Relaxed point defects in PbMg38O39 (I4/m)

Each is one defect in a periodic cell, named by the atoms that it adds and removes. Nearby atoms may have rearranged, and its site needn't be the most stable one. Unless it was free, the lattice is the bulk crystal's, which may come from another functional.

O in place of one Mg atom (Mg37O40Pb, charge +4), loosely relaxed in r2SCAN:
78
Lattice="5.4095 5.4095 -6.3644 5.4095 5.4095 6.3644 5.4095 -5.4095 -6.3644" pbc="T T T"
O 8.768 -0.41 -8.485
Mg 8.321 1.656 -8.507
O 10.416 2.07 -8.52
Mg 12.483 2.517 -8.509
Mg 10.413 2.073 -6.542
Mg 7.092 -2.845 -6.361
O 6.634 -0.846 -6.395
Mg 8.758 -0.398 -6.356
Mg 6.235 1.19 -6.38
O 5.831 3.298 -6.366
Mg 7.949 3.688 -6.385
O 9.984 4.133 -6.377
Mg 12.032 4.565 -6.389
O 14.101 4.995 -6.375
O 10.82 0.043 -6.334
O 8.358 1.663 -6.342
O 12.445 2.494 -6.342
Mg 9.961 4.282 -4.374
O 8.756 -0.38 -4.251
Mg 4.154 0.822 -4.257
O 6.214 1.237 -4.257
O 3.766 2.921 -4.265
Mg 11.654 6.652 -4.254
Mg 4.987 -3.285 -4.176
O 7.088 -2.91 -4.246
O 4.561 -1.237 -4.228
Mg 6.646 -0.84 -4.245
Mg 8.219 1.643 -4.242
Mg 12.581 2.511 -4.242
Mg 5.826 3.288 -4.226
O 7.926 3.735 -4.243
O 12.047 4.549 -4.233
Mg 14.118 4.999 -4.206
O 5.425 5.393 -4.236
Mg 7.522 5.844 -4.197
O 9.57 6.243 -4.227
O 13.719 7.053 -4.246
O 10.373 2.225 -3.919
O 10.336 2.452 -2.502
O 10.047 3.843 -2.271
Mg 8.705 -0.415 -2.193
Mg 2.106 0.411 -2.195
Mg 11.26 8.661 -2.174
O 2.497 -1.688 -2.122
Mg 4.553 -1.244 -2.144
O 6.638 -0.824 -2.13
O 4.14 0.841 -2.128
Mg 6.164 1.211 -2.125
O 8.205 1.635 -2.122
O 12.601 2.5 -2.115
Mg 3.819 2.939 -2.123
O 5.819 3.329 -2.122
Mg 7.812 3.71 -2.126
Mg 12.17 4.581 -2.119
Mg 5.418 5.406 -2.099
O 7.53 5.798 -2.125
Mg 9.53 6.404 -2.125
O 11.617 6.601 -2.125
O 9.135 8.355 -2.116
Pb 10.807 0.061 -0.076
O 9.568 6.207 -0.053
O 2.123 0.421 -0.007
Mg 4.174 0.868 -0.029
O 6.227 1.237 -0.014
Mg 8.274 1.715 -0.002
O 3.751 2.922 -0.011
Mg 5.829 3.329 0.005
O 7.924 3.744 -0.029
Mg 7.485 5.813 -0.002
Mg 9.113 8.277 -0.005
O 10.391 2.13 0.147
Mg 9.977 4.153 0.088
Mg 3.737 2.925 2.103
O 5.827 3.299 2.101
Mg 7.905 3.728 2.121
Mg 5.432 5.316 2.115
O 7.461 5.843 2.112
O 5.444 5.259 4.179

O in place of one Mg atom (Mg37O40Pb, charge -2), loosely relaxed in r2SCAN:
78
Lattice="5.4095 5.4095 -6.3644 5.4095 5.4095 6.3644 5.4095 -5.4095 -6.3644" pbc="T T T"
O 8.745 -0.364 -8.476
Mg 8.298 1.653 -8.482
O 10.381 2.1 -8.463
Mg 12.472 2.503 -8.48
O 6.637 -0.811 -6.369
Mg 8.707 -0.405 -6.383
O 10.798 -0.017 -6.389
O 8.309 1.647 -6.381
Mg 10.368 2.084 -6.406
O 12.466 2.471 -6.406
O 5.859 3.159 -6.362
O 9.993 4.149 -6.395
Mg 11.993 4.577 -6.387
O 13.933 4.941 -6.363
Mg 6.242 1.218 -6.339
Mg 7.925 3.704 -6.327
Mg 7.027 -2.83 -6.212
O 10.389 2.079 -4.425
Mg 12.393 2.5 -4.368
O 8.676 -0.425 -4.29
Mg 10.785 0.054 -4.307
Mg 4.136 0.861 -4.252
O 3.78 2.941 -4.301
Mg 5.833 3.326 -4.253
O 12.014 4.616 -4.293
Mg 11.624 6.641 -4.278
O 7.063 -2.9 -4.197
O 4.527 -1.169 -4.16
Mg 6.603 -0.806 -4.221
O 6.217 1.236 -4.233
Mg 8.381 1.663 -4.17
O 7.908 3.701 -4.202
Mg 9.987 4.096 -4.176
Mg 14.113 4.989 -4.234
Mg 7.508 5.793 -4.188
O 9.572 6.27 -4.217
O 13.676 7.058 -4.211
Mg 4.938 -3.301 -4.13
O 5.404 5.4 -4.071
O 12.726 2.878 -2.478
Mg 8.714 -0.398 -2.186
Mg 2.069 0.283 -2.227
Mg 11.226 8.632 -2.165
O 2.495 -1.697 -2.128
Mg 4.551 -1.226 -2.112
O 6.61 -0.85 -2.138
O 4.116 0.862 -2.129
Mg 6.215 1.239 -2.128
O 8.185 1.607 -2.101
Mg 3.823 2.952 -2.133
O 5.812 3.316 -2.109
Mg 7.976 3.675 -2.114
O 9.936 4.32 -2.122
Mg 11.958 4.648 -2.144
Mg 5.411 5.402 -2.087
O 7.464 5.835 -2.105
Mg 9.529 6.262 -2.126
O 11.642 6.655 -2.131
O 9.113 8.287 -2.118
O 12.015 1.918 -1.629
Pb 10.802 0.208 -0.21
Mg 9.947 4.203 -0.06
Mg 4.165 0.84 0.019
O 6.182 1.253 -0.021
Mg 8.286 1.709 -0.03
O 3.699 2.937 -0.01
Mg 5.806 3.322 -0.012
O 7.848 3.769 -0.014
Mg 7.475 5.818 -0.024
O 9.54 6.243 0.009
Mg 9.146 8.318 -0.011
O 2.302 0.313 0.163
O 10.233 2.35 0.327
O 5.827 3.254 2.034
Mg 3.752 2.923 2.126
Mg 7.89 3.724 2.083
O 7.479 5.838 2.083
O 5.367 5.08 3.933

O in place of one Mg atom (Mg37O40Pb, charge -4), loosely relaxed in r2SCAN:
78
Lattice="5.4095 5.4095 -6.3644 5.4095 5.4095 6.3644 5.4095 -5.4095 -6.3644" pbc="T T T"
Mg 8.232 1.575 -8.461
Mg 12.481 2.518 -8.481
O 8.849 -0.387 -8.424
O 10.392 2.112 -8.442
O 12.456 2.471 -6.456
Mg 8.713 -0.408 -6.392
Mg 6.244 1.176 -6.399
O 8.322 1.623 -6.383
Mg 10.337 2.081 -6.434
O 5.958 3.132 -6.443
Mg 7.898 3.765 -6.423
O 9.961 4.159 -6.414
Mg 11.957 4.569 -6.413
O 13.852 4.948 -6.406
O 6.651 -0.862 -6.328
Mg 7.216 -2.875 -6.15
O 10.366 2.079 -4.453
Mg 12.358 2.504 -4.495
O 4.007 2.989 -4.497
Mg 5.9 3.373 -4.352
O 8.695 -0.433 -4.288
Mg 10.797 0.045 -4.331
Mg 4.132 0.93 -4.261
O 6.268 1.234 -4.258
O 11.932 4.555 -4.338
O 7.082 -2.893 -4.175
Mg 6.59 -0.811 -4.228
Mg 8.363 1.658 -4.207
O 7.92 3.721 -4.236
Mg 9.948 4.109 -4.209
Mg 14.058 4.877 -4.167
Mg 7.514 5.809 -4.17
O 9.566 6.271 -4.205
Mg 11.614 6.577 -4.174
O 4.531 -1.121 -4.15
O 13.59 6.96 -4.106
Mg 4.897 -3.37 -4.048
O 5.476 5.436 -4.008
O 13.087 2.712 -2.827
O 6.602 -0.847 -2.156
Mg 8.731 -0.37 -2.172
Mg 6.226 1.237 -2.159
O 2.518 -1.719 -2.144
Mg 4.491 -1.179 -2.133
O 4.207 0.887 -2.114
O 8.175 1.606 -2.115
Mg 3.934 2.985 -2.133
O 5.881 3.323 -2.101
Mg 7.961 3.655 -2.1
Mg 11.837 3.935 -2.065
O 9.875 4.279 -2.13
Mg 5.448 5.406 -2.063
O 7.496 5.854 -2.095
Mg 9.588 6.243 -2.104
O 11.601 6.663 -2.115
O 9.132 8.316 -2.125
Mg 11.302 8.706 -2.15
O 11.568 2.1 -1.247
Pb 10.769 0.36 -0.199
Mg 9.238 8.385 -0.071
Mg 4.195 0.846 0.004
O 6.167 1.254 -0.003
Mg 8.165 1.645 0.025
O 3.774 2.949 0.022
Mg 5.826 3.329 0.02
O 7.796 3.784 -0.013
Mg 9.938 4.127 -0.026
O 5.4 5.398 -0.018
Mg 7.504 5.817 -0.038
O 9.556 6.22 -0.012
O 2.323 0.414 0.164
O 9.89 2.312 0.526
O 7.466 5.837 2.015
O 5.833 3.259 2.06
Mg 7.905 3.743 2.126
Mg 3.799 2.932 2.173
O 5.39 5.164 3.919
Mg 7.295 6.261 4.084

O in place of one Mg atom (Mg37O40Pb, charge +1, atomic moments summing to 0.9 μB), loosely relaxed in r2SCAN:
78
Lattice="5.4095 5.4095 -6.3644 5.4095 5.4095 6.3644 5.4095 -5.4095 -6.3644" pbc="T T T"
O 7.245 -2.9 -8.477
O 8.761 -0.396 -8.472
Mg 8.313 1.643 -8.483
O 10.4 2.077 -8.492
Mg 12.49 2.505 -8.486
Mg 10.409 2.076 -6.467
Mg 7.108 -2.837 -6.416
O 6.659 -0.836 -6.357
Mg 8.751 -0.406 -6.356
Mg 6.247 1.197 -6.37
O 12.489 2.496 -6.365
O 5.834 3.325 -6.357
Mg 7.968 3.7 -6.353
O 14.109 4.987 -6.358
O 8.332 1.663 -6.334
O 9.98 4.149 -6.331
Mg 12.021 4.551 -6.347
O 10.646 1.923 -4.461
Mg 4.178 0.814 -4.251
O 6.218 1.24 -4.255
O 3.779 2.935 -4.263
O 7.871 3.769 -4.255
Mg 4.982 -3.275 -4.172
O 7.081 -2.913 -4.243
O 4.577 -1.246 -4.236
Mg 6.639 -0.848 -4.245
O 8.749 -0.393 -4.239
Mg 8.221 1.655 -4.192
Mg 12.587 2.494 -4.181
Mg 5.826 3.297 -4.197
Mg 9.95 4.25 -4.178
O 12.046 4.55 -4.224
Mg 14.099 4.991 -4.171
O 5.411 5.411 -4.238
Mg 7.524 5.852 -4.178
O 9.561 6.267 -4.244
Mg 11.651 6.646 -4.234
O 13.725 7.053 -4.238
O 9.988 2.337 -3.247
Mg 8.686 -0.393 -2.186
Mg 2.119 0.47 -2.191
Mg 11.267 8.659 -2.17
O 2.512 -1.676 -2.098
Mg 4.564 -1.239 -2.121
O 6.633 -0.861 -2.115
O 4.176 0.817 -2.108
Mg 6.178 1.219 -2.105
O 8.128 1.599 -2.07
Mg 3.782 2.931 -2.097
O 5.819 3.336 -2.116
Mg 7.954 3.709 -2.107
O 9.943 4.351 -2.085
Mg 12.018 4.491 -2.109
Mg 5.425 5.396 -2.084
O 7.468 5.843 -2.114
Mg 9.557 6.301 -2.103
O 11.663 6.662 -2.11
O 9.153 8.335 -2.111
Pb 10.794 0.086 -0.092
O 2.112 0.428 -0.001
Mg 4.185 0.854 0.012
O 6.22 1.226 0.026
Mg 8.258 1.717 -0.017
O 3.769 2.926 0.025
Mg 5.832 3.32 -0.001
O 7.906 3.743 0.007
Mg 9.977 4.161 -0.038
O 5.422 5.403 0.003
Mg 7.496 5.817 0.002
O 9.574 6.259 0.012
Mg 9.118 8.273 0.002
O 10.389 2.122 0.155
Mg 3.743 2.915 2.116
O 5.844 3.302 2.112
Mg 7.93 3.733 2.127
Mg 5.458 5.313 2.111
O 7.532 5.8 2.118
O 5.453 5.233 4.19

O in place of one Mg atom (Mg37O40Pb, charge +3, atomic moments summing to 0.9 μB), loosely relaxed in r2SCAN:
78
Lattice="5.4095 5.4095 -6.3644 5.4095 5.4095 6.3644 5.4095 -5.4095 -6.3644" pbc="T T T"
O 7.233 -2.893 -8.481
O 8.767 -0.399 -8.485
Mg 8.321 1.653 -8.506
O 10.415 2.066 -8.515
Mg 12.48 2.516 -8.508
Mg 10.412 2.074 -6.531
Mg 7.108 -2.84 -6.381
O 6.636 -0.844 -6.394
Mg 8.759 -0.401 -6.354
Mg 6.238 1.188 -6.378
O 5.832 3.302 -6.372
Mg 7.951 3.688 -6.382
O 9.983 4.13 -6.371
Mg 12.029 4.565 -6.384
O 14.102 4.992 -6.377
O 10.82 0.045 -6.329
O 8.357 1.662 -6.34
O 12.447 2.492 -6.341
Mg 9.963 4.274 -4.364
Mg 4.162 0.825 -4.255
O 6.211 1.235 -4.27
O 3.768 2.925 -4.277
Mg 11.658 6.647 -4.256
Mg 4.982 -3.284 -4.177
O 7.087 -2.914 -4.248
O 4.561 -1.237 -4.235
Mg 6.644 -0.842 -4.246
O 8.754 -0.384 -4.25
Mg 8.222 1.644 -4.221
Mg 12.574 2.516 -4.221
Mg 5.822 3.285 -4.226
O 7.915 3.739 -4.249
O 12.051 4.554 -4.238
Mg 14.113 4.998 -4.207
O 5.423 5.395 -4.24
Mg 7.523 5.839 -4.195
O 9.567 6.239 -4.221
O 13.722 7.056 -4.246
O 10.37 2.219 -3.951
O 10.328 2.459 -2.514
O 10.038 3.87 -2.269
Mg 8.687 -0.404 -2.193
Mg 2.122 0.436 -2.195
Mg 11.265 8.663 -2.176
O 2.502 -1.688 -2.119
Mg 4.562 -1.238 -2.143
O 6.636 -0.847 -2.129
O 4.159 0.83 -2.127
Mg 6.173 1.208 -2.122
O 8.16 1.622 -2.12
Mg 3.811 2.933 -2.117
O 5.808 3.338 -2.122
Mg 7.817 3.69 -2.129
Mg 12.164 4.56 -2.125
Mg 5.416 5.402 -2.097
O 7.526 5.798 -2.123
Mg 9.531 6.395 -2.127
O 11.618 6.602 -2.123
O 9.138 8.351 -2.115
Pb 10.802 0.066 -0.083
O 9.567 6.205 -0.057
O 2.126 0.424 -0.009
Mg 4.186 0.874 -0.027
O 6.222 1.233 0.002
Mg 8.259 1.711 -0.02
O 3.761 2.927 0.005
Mg 5.822 3.323 0.009
O 7.919 3.744 -0.028
Mg 7.485 5.812 -0.001
Mg 9.111 8.276 -0.004
O 10.391 2.133 0.145
Mg 9.976 4.149 0.075
Mg 3.739 2.927 2.102
O 5.832 3.302 2.107
Mg 7.906 3.729 2.121
Mg 5.431 5.326 2.121
O 7.468 5.843 2.112
O 5.448 5.26 4.178

O in place of one Mg atom (Mg37O40Pb, charge -1, atomic moments summing to 0.9 μB), loosely relaxed in r2SCAN:
78
Lattice="5.4095 5.4095 -6.3644 5.4095 5.4095 6.3644 5.4095 -5.4095 -6.3644" pbc="T T T"
O 10.811 -0.006 -10.5
O 8.757 -0.36 -8.486
Mg 8.297 1.656 -8.483
O 10.384 2.094 -8.474
Mg 12.471 2.502 -8.484
O 6.636 -0.827 -6.369
Mg 8.717 -0.401 -6.382
O 8.296 1.65 -6.381
Mg 10.373 2.077 -6.407
O 12.473 2.487 -6.407
O 5.843 3.224 -6.365
O 9.977 4.158 -6.394
Mg 11.994 4.581 -6.386
O 13.999 4.965 -6.373
Mg 6.236 1.216 -6.342
Mg 7.941 3.689 -6.329
Mg 7.058 -2.825 -6.225
O 10.391 2.076 -4.423
Mg 12.394 2.499 -4.363
O 8.691 -0.424 -4.275
Mg 10.784 0.06 -4.272
Mg 4.136 0.856 -4.26
O 3.782 2.945 -4.305
O 12.023 4.62 -4.304
Mg 11.619 6.645 -4.276
O 7.059 -2.906 -4.208
O 4.535 -1.197 -4.192
Mg 6.609 -0.806 -4.231
O 6.214 1.239 -4.244
Mg 8.384 1.667 -4.17
Mg 5.837 3.31 -4.237
O 7.902 3.709 -4.212
Mg 9.992 4.089 -4.174
Mg 14.093 4.986 -4.218
Mg 7.523 5.796 -4.176
O 9.561 6.268 -4.232
O 13.677 7.062 -4.217
Mg 4.936 -3.29 -4.131
O 12.731 2.878 -2.475
Mg 8.688 -0.394 -2.188
Mg 2.097 0.303 -2.22
Mg 11.225 8.629 -2.172
O 2.491 -1.688 -2.125
Mg 4.556 -1.233 -2.115
O 6.613 -0.846 -2.135
O 4.118 0.854 -2.128
Mg 6.207 1.244 -2.13
O 8.174 1.605 -2.103
Mg 3.828 2.955 -2.135
O 5.815 3.329 -2.118
Mg 7.98 3.673 -2.116
O 9.939 4.319 -2.122
Mg 11.959 4.647 -2.142
Mg 5.413 5.405 -2.086
O 7.457 5.832 -2.112
Mg 9.527 6.26 -2.123
O 11.638 6.661 -2.124
O 9.114 8.292 -2.119
O 12.004 1.923 -1.631
Pb 10.802 0.191 -0.19
Mg 9.955 4.175 -0.067
Mg 4.159 0.836 0.018
O 6.187 1.257 -0.015
Mg 8.261 1.709 -0.037
O 3.704 2.926 -0.01
Mg 5.804 3.334 -0.005
O 7.865 3.758 -0.009
O 5.392 5.393 -0.015
Mg 7.471 5.811 -0.022
O 9.544 6.247 0.008
Mg 9.13 8.299 -0.013
O 2.231 0.311 0.144
O 10.25 2.251 0.298
Mg 3.745 2.924 2.128
O 5.817 3.285 2.067
Mg 7.886 3.727 2.087
O 7.473 5.833 2.097
O 5.359 5.103 4.039

O in place of one Mg atom (Mg37O40Pb, charge -3, atomic moments summing to 0.9 μB), loosely relaxed in r2SCAN:
78
Lattice="5.4095 5.4095 -6.3644 5.4095 5.4095 6.3644 5.4095 -5.4095 -6.3644" pbc="T T T"
O 8.782 -0.404 -8.454
Mg 8.257 1.604 -8.468
Mg 12.48 2.511 -8.48
O 10.381 2.104 -8.447
Mg 8.72 -0.407 -6.387
Mg 6.245 1.179 -6.381
O 8.317 1.637 -6.389
Mg 10.358 2.083 -6.417
O 12.469 2.473 -6.417
O 5.9 3.133 -6.403
Mg 7.904 3.743 -6.395
O 9.974 4.159 -6.396
Mg 11.976 4.559 -6.391
O 13.887 4.945 -6.372
O 6.658 -0.845 -6.345
Mg 7.167 -2.855 -6.225
O 10.379 2.079 -4.443
Mg 12.404 2.487 -4.39
O 3.884 2.962 -4.386
O 8.696 -0.43 -4.288
Mg 10.799 0.054 -4.316
Mg 4.143 0.872 -4.254
O 6.251 1.234 -4.255
Mg 5.865 3.336 -4.302
O 7.905 3.733 -4.251
O 11.994 4.555 -4.279
O 7.076 -2.904 -4.207
O 4.541 -1.162 -4.15
Mg 6.604 -0.816 -4.233
Mg 8.374 1.662 -4.199
Mg 9.968 4.097 -4.195
Mg 14.104 4.957 -4.205
Mg 7.511 5.816 -4.201
O 9.566 6.27 -4.234
Mg 11.623 6.602 -4.208
Mg 4.917 -3.319 -4.08
O 13.627 7.018 -4.141
O 5.432 5.418 -4.033
O 12.96 2.599 -2.585
Mg 8.729 -0.377 -2.184
Mg 1.944 0.639 -2.217
Mg 3.907 2.957 -2.151
Mg 11.27 8.677 -2.157
O 2.498 -1.677 -2.125
Mg 4.515 -1.195 -2.119
O 6.622 -0.859 -2.147
O 4.215 0.86 -2.125
Mg 6.23 1.228 -2.149
O 8.176 1.61 -2.116
O 5.863 3.324 -2.112
Mg 7.965 3.674 -2.116
O 9.886 4.321 -2.147
Mg 11.931 4.25 -2.124
Mg 5.433 5.404 -2.071
O 7.476 5.857 -2.11
Mg 9.565 6.258 -2.122
O 11.624 6.636 -2.121
O 9.13 8.305 -2.127
O 11.439 2.198 -1.353
Pb 10.759 0.284 -0.192
Mg 9.95 4.142 -0.072
Mg 4.211 0.849 -0.002
O 6.196 1.247 0.002
Mg 8.212 1.688 -0.003
O 3.766 2.948 0.004
Mg 5.826 3.328 0.01
O 7.819 3.778 -0.017
O 5.397 5.396 -0.024
Mg 7.496 5.815 -0.033
O 9.552 6.228 -0.002
Mg 9.182 8.334 -0.036
O 2.316 0.439 0.067
O 10.017 2.303 0.443
O 7.482 5.826 2.037
Mg 3.783 2.93 2.14
O 5.832 3.256 2.057
Mg 7.896 3.749 2.121
O 5.395 5.143 3.937

O in place of one Pb atom (Mg38O40, charge +2), loosely relaxed in r2SCAN:
78
Lattice="5.4095 5.4095 -6.3644 5.4095 5.4095 6.3644 5.4095 -5.4095 -6.3644" pbc="T T T"
O 10.789 -0.004 -10.547
O 8.732 -0.418 -8.462
Mg 8.306 1.681 -8.475
O 10.392 2.076 -8.489
Mg 12.479 2.494 -8.506
Mg 10.818 0.006 -8.411
Mg 7.072 -2.983 -6.373
O 6.632 -0.869 -6.372
Mg 8.721 -0.44 -6.371
O 10.816 0.017 -6.372
Mg 6.26 1.167 -6.371
O 8.288 1.67 -6.373
Mg 10.368 2.083 -6.371
O 12.506 2.54 -6.371
O 5.795 3.306 -6.372
Mg 7.876 3.817 -6.372
O 9.959 4.141 -6.371
Mg 11.893 4.532 -6.371
O 14.431 5.043 -6.37
O 15.753 5.296 -6.369
Mg 4.991 -3.335 -4.251
O 7.065 -2.921 -4.253
O 4.566 -1.258 -4.255
Mg 6.642 -0.86 -4.263
O 8.731 -0.418 -4.282
Mg 10.818 0.006 -4.334
O 6.236 1.245 -4.264
Mg 8.306 1.68 -4.271
O 10.392 2.076 -4.254
O 3.746 2.943 -4.275
O 7.883 3.748 -4.251
O 12.095 4.577 -4.284
Mg 7.479 5.828 -4.316
O 13.738 7.047 -4.275
Mg 4.158 0.831 -4.222
Mg 12.479 2.493 -4.239
Mg 5.823 3.333 -4.243
Mg 9.956 4.159 -4.241
O 9.59 6.241 -4.24
Mg 11.653 6.65 -4.246
Mg 14.135 4.99 -4.116
Mg 8.726 -0.418 -2.263
O 10.79 -0.004 -2.197
Mg 9.568 6.241 -2.156
O 2.474 -1.661 -2.129
Mg 4.546 -1.251 -2.139
O 6.686 -0.833 -2.094
Mg 2.069 0.418 -2.065
O 4.181 0.831 -2.14
Mg 6.245 1.24 -2.133
O 8.329 1.638 -2.106
Mg 10.401 2.073 -2.129
O 12.475 2.488 -2.128
Mg 3.745 2.897 -2.111
O 5.825 3.335 -2.124
Mg 7.893 3.761 -2.148
O 9.975 4.153 -2.124
Mg 12.051 4.549 -2.116
O 7.476 5.834 -2.134
O 11.646 6.655 -2.114
O 9.155 8.353 -2.105
Mg 11.233 8.744 -2.136
O 2.21 0.447 -0.008
Mg 4.173 0.847 -0.009
O 6.288 1.209 -0.007
Mg 8.286 1.785 -0.009
O 10.359 2.103 -0.008
O 3.768 2.918 -0.008
Mg 5.814 3.329 -0.008
O 7.892 3.771 -0.007
Mg 9.957 4.219 -0.008
Mg 7.479 5.831 -0.007
O 9.568 6.231 -0.006
Mg 9.164 8.203 -0.007
Mg 3.745 2.897 2.094
O 5.826 3.336 2.109
Mg 7.893 3.762 2.133
O 7.475 5.833 2.119

O in place of one Pb atom (Mg38O40, charge -2), loosely relaxed in r2SCAN:
78
Lattice="5.4095 5.4095 -6.3644 5.4095 5.4095 6.3644 5.4095 -5.4095 -6.3644" pbc="T T T"
Mg 8.318 1.692 -8.466
O 10.41 2.106 -8.471
Mg 12.501 2.497 -8.491
O 8.733 -0.424 -8.436
Mg 7.024 -2.988 -6.37
O 6.67 -0.816 -6.369
Mg 8.735 -0.433 -6.374
Mg 6.262 1.224 -6.373
O 8.354 1.651 -6.372
Mg 10.39 2.086 -6.375
O 12.473 2.489 -6.38
O 5.897 3.153 -6.356
Mg 7.831 3.807 -6.369
O 9.969 4.153 -6.375
Mg 11.929 4.544 -6.372
O 13.757 4.915 -5.94
Mg 5.012 -3.385 -4.303
Mg 6.647 -0.845 -4.268
O 8.734 -0.427 -4.31
Mg 8.326 1.688 -4.275
O 10.399 2.099 -4.285
Mg 12.493 2.51 -4.25
Mg 5.826 3.39 -4.302
Mg 7.429 5.816 -4.308
O 7.081 -2.913 -4.248
O 4.584 -1.224 -4.226
Mg 4.179 0.853 -4.246
O 6.264 1.227 -4.232
O 3.772 2.909 -4.207
O 7.905 3.756 -4.246
Mg 9.969 4.16 -4.219
O 12.015 4.56 -4.187
O 9.586 6.243 -4.245
Mg 11.678 6.649 -4.242
O 13.753 7.09 -4.207
Mg 14.222 5.006 -4.079
O 5.413 5.412 -4.06
Mg 8.807 -0.406 -2.305
O 8.327 1.673 -2.161
O 9.161 8.315 -2.164
O 2.503 -1.653 -2.126
Mg 4.567 -1.244 -2.144
O 6.694 -0.833 -2.125
Mg 2.044 0.412 -2.084
O 4.189 0.831 -2.133
Mg 6.27 1.251 -2.133
Mg 10.423 1.987 -2.055
O 12.496 2.495 -2.122
Mg 3.764 2.889 -2.102
O 5.846 3.316 -2.104
Mg 7.92 3.744 -2.12
O 9.973 4.176 -2.129
Mg 12.041 4.559 -2.107
Mg 5.448 5.416 -2.079
O 7.517 5.836 -2.11
Mg 9.585 6.259 -2.137
O 11.667 6.647 -2.138
Mg 11.225 8.829 -2.059
O 9.498 -0.265 -0.512
O 2.223 0.451 -0.008
Mg 4.172 0.844 -0.004
O 6.235 1.24 -0.015
Mg 8.451 1.593 -0.004
O 10.395 2.273 0.009
O 3.767 2.923 -0.007
Mg 5.863 3.305 -0.009
O 7.904 3.752 -0.005
Mg 9.978 4.194 -0.004
O 5.43 5.41 -0.015
Mg 7.531 5.853 -0.012
O 9.58 6.247 -0.01
Mg 9.248 8.439 -0.006
Mg 5.46 5.418 2.036
Mg 3.768 2.886 2.09
O 5.847 3.307 2.079
Mg 7.918 3.747 2.113
O 7.538 5.843 2.075
O 5.487 5.424 3.976

O in place of one Pb atom (Mg38O40, charge -4), loosely relaxed in r2SCAN:
78
Lattice="5.4095 5.4095 -6.3644 5.4095 5.4095 6.3644 5.4095 -5.4095 -6.3644" pbc="T T T"
O 10.821 0.005 -10.412
Mg 8.271 1.704 -8.469
O 10.389 2.098 -8.485
Mg 12.488 2.491 -8.468
O 8.723 -0.425 -8.419
O 6.671 -0.828 -6.362
Mg 8.714 -0.438 -6.383
O 10.799 -0.014 -6.425
Mg 6.234 1.245 -6.394
O 8.33 1.642 -6.378
Mg 10.356 2.087 -6.396
O 12.363 2.468 -6.411
Mg 7.848 3.817 -6.363
O 9.922 4.152 -6.379
Mg 7.042 -2.986 -6.35
O 5.934 3.183 -6.305
Mg 11.864 4.515 -6.325
O 13.555 4.871 -5.77
O 10.348 2.073 -4.352
Mg 4.994 -3.376 -4.269
Mg 6.614 -0.851 -4.297
O 8.716 -0.435 -4.31
Mg 4.202 0.901 -4.33
Mg 8.327 1.68 -4.266
Mg 12.469 2.52 -4.268
Mg 5.84 3.389 -4.258
Mg 7.434 5.822 -4.28
O 7.076 -2.909 -4.235
O 4.585 -1.229 -4.225
O 6.264 1.225 -4.229
O 3.809 2.935 -4.162
O 7.896 3.754 -4.224
O 9.55 6.25 -4.226
Mg 11.684 6.616 -4.234
O 13.752 7.096 -4.173
Mg 9.931 4.112 -4.128
O 11.854 4.511 -4.035
Mg 14.175 4.994 -4.039
Mg 8.622 -0.444 -2.306
Mg 4.565 -1.255 -2.158
O 6.627 -0.848 -2.152
O 8.273 1.652 -2.182
O 9.13 8.336 -2.183
O 2.552 -1.658 -2.11
Mg 2.222 0.444 -2.139
O 4.207 0.839 -2.143
Mg 6.246 1.251 -2.105
O 12.527 2.484 -2.074
Mg 3.762 2.906 -2.093
O 5.845 3.315 -2.093
Mg 7.94 3.709 -2.065
O 9.906 4.218 -2.071
Mg 11.962 4.508 -2.069
Mg 5.444 5.417 -2.074
O 7.498 5.857 -2.115
Mg 9.602 6.299 -2.107
O 11.667 6.643 -2.116
Mg 11.163 9.088 -1.963
Mg 10.478 1.553 -1.848
O 9.841 -0.148 -0.93
O 2.236 0.457 0.004
Mg 4.171 0.842 0.033
O 6.153 1.219 -0.019
Mg 8.642 1.218 0.005
O 3.752 2.924 -0.003
Mg 5.894 3.272 -0.011
O 7.877 3.809 -0.008
Mg 9.929 4.167 -0.011
Mg 7.59 5.909 -0.043
O 9.638 6.213 -0.038
Mg 9.352 8.938 -0.021
O 10.419 2.274 0.075
Mg 5.465 5.436 1.901
O 7.664 5.905 1.946
O 5.835 3.278 2.022
Mg 3.792 2.891 2.099
Mg 7.885 3.763 2.09
O 5.9 5.448 3.664
